Relaxed crystal structures

Er3NiAl3Ge2 (P-62m), relaxed in r2SCAN:
{"group": "P-62m", "cell": {"a": 6.856, "c": 4.12}, "sites": [["Er", "3f", 0.4032, 0, 0], ["Ni", "1a", 0, 0, 0], ["Al", "3g", 0.7723, 0, 0.5], ["Ge", "2d", "1/3", "2/3", 0.5]]}

ErNi2Al5 (Immm), relaxed in r2SCAN:
{"group": "Immm", "cell": {"a": 7.073, "b": 9.299, "c": 3.868}, "sites": [["Er", "2a", 0, 0, 0], ["Ni", "4h", 0, 0.2532, 0.5], ["Al", "2b", 0, 0.5, 0.5], ["Al", "8n", 0.189, 0.3423, 0]]}

Ni2Al3 (P-3m1), relaxed in PBEsol:
{"group": "P-3m1", "cell": {"a": 4.004, "c": 4.858}, "sites": [["Ni", "2d", "1/3", "2/3", 0.1456], ["Al", "1a", 0, 0, 0], ["Al", "2d", "1/3", "2/3", 0.6477]]}

Ni3Al4 (Cmmm), relaxed in r2SCAN:
{"group": "Cmmm", "cell": {"a": 7.94, "b": 5.746, "c": 3.975}, "sites": [["Ni", "2b", 0.5, 0, 0], ["Ni", "4h", 0.2652, 0, 0.5], ["Al", "4e", 0.25, 0.25, 0], ["Al", "4j", 0, 0.2295, 0.5]]}

Ni2Al3 (P-4c2), relaxed in r2SCAN:
{"group": "P-4c2", "cell": {"a": 5.587, "c": 8.516}, "sites": [["Ni", "2b", 0.5, 0.5, 0.25], ["Ni", "2c", 0, 0, 0], ["Ni", "4i", 0, 0.5, 0.1425], ["Al", "4f", 0.1727, 0.1727, 0.75], ["Al", "8j", 0.3465, 0.2109, 0.0838]]}

CoNiAl3 (P-4c2), relaxed in r2SCAN:
{"group": "P-4c2", "cell": {"a": 5.541, "c": 8.513}, "sites": [["Ni", "2b", 0.5, 0.5, 0.25], ["Ni", "2c", 0, 0, 0], ["Co", "4i", 0, 0.5, 0.1407], ["Al", "4f", 0.1767, 0.1767, 0.75], ["Al", "8j", 0.3483, 0.2094, 0.086]]}

CoNiAl3 (P3m1), relaxed in r2SCAN:
{"group": "P3m1", "cell": {"a": 3.987, "c": 4.866}, "sites": [["Ni", "1b", "1/3", "2/3", 0.1465], ["Co", "1c", "2/3", "1/3", 0.8566], ["Al", "1a", 0, 0, -0.0118], ["Al", "1b", "1/3", "2/3", 0.6498], ["Al", "1c", "2/3", "1/3", 0.3554]]}
